Relaxed crystal structures

Sm2MgSiO6 (P21/c), relaxed in r2SCAN:
{"group": "P2_1/n", "cell": {"a": 5.301, "b": 5.332, "c": 7.506, "beta": 90.31}, "sites": [["Sm", "4e", 0.9915, 0.036, 0.2501], ["Mg", "2c", 0, 0.5, 0], ["Si", "2b", 0.5, 0, 0], ["O", "4e", 0.0722, 0.4861, 0.2667], ["O", "4e", 0.7016, 0.2665, 0.0399], ["O", "4e", 0.2366, 0.2035, 0.9624]]}

Nd2MgSiO6 (R-3), relaxed in r2SCAN:
{"group": "R-3", "cell": {"a": 5.369, "c": 12.918}, "sites": [["Nd", "6c", 0, 0, 0.251], ["Mg", "3a", 0, 0, 0], ["Si", "3b", 0, 0, 0.5], ["O", "18f", 0.5416, 0.9767, 0.2459]]}

NdYMgSiO6 (P21), relaxed in r2SCAN:
{"group": "P2_1", "cell": {"a": 5.278, "b": 5.354, "c": 7.505, "beta": 90.25}, "sites": [["Y", "2a", 0.7408, 0.05, -0.0007], ["Nd", "2a", 0.7598, 0.9646, 0.4996], ["Mg", "2a", 0.7497, 0.5028, 0.7538], ["Si", "2a", 0.2464, 0.0011, 0.7561], ["O", "2a", 0.8341, 0.4781, 0.0148], ["O", "2a", 0.6838, 0.5121, 0.4811], ["O", "2a", 0.4445, 0.2714, 0.7983], ["O", "2a", 0.0518, 0.7301, 0.7148], ["O", "2a", 0.9799, 0.1996, 0.7182], ["O", "2a", 0.5168, 0.8038, 0.7955]]}

PmSmMgSiO6 (P21), relaxed in r2SCAN:
{"group": "P2_1", "cell": {"a": 5.319, "b": 5.326, "c": 7.519, "beta": 90.33}, "sites": [["Sm", "2a", 0.7424, 0.034, 0.0002], ["Pm", "2a", 0.7576, 0.971, 0.4997], ["Mg", "2a", 0.75, 0.5016, 0.7507], ["Si", "2a", 0.2494, 0.0013, 0.7512], ["O", "2a", 0.8214, 0.4884, 0.0162], ["O", "2a", 0.6817, 0.5122, 0.483], ["O", "2a", 0.4547, 0.2647, 0.7897], ["O", "2a", 0.0448, 0.7377, 0.7128], ["O", "2a", 0.9897, 0.2085, 0.7147], ["O", "2a", 0.5098, 0.7943, 0.7879]]}

Dy2MgSiO6 (P21/c), relaxed in r2SCAN:
{"group": "P2_1/n", "cell": {"a": 5.179, "b": 5.372, "c": 7.397, "beta": 90.06}, "sites": [["Dy", "4e", 0.9859, 0.0577, 0.2493], ["Mg", "2c", 0, 0.5, 0], ["Si", "2b", 0.5, 0, 0], ["O", "4e", 0.0889, 0.4743, 0.267], ["O", "4e", 0.6858, 0.2787, 0.0495], ["O", "4e", 0.2212, 0.188, 0.9558]]}
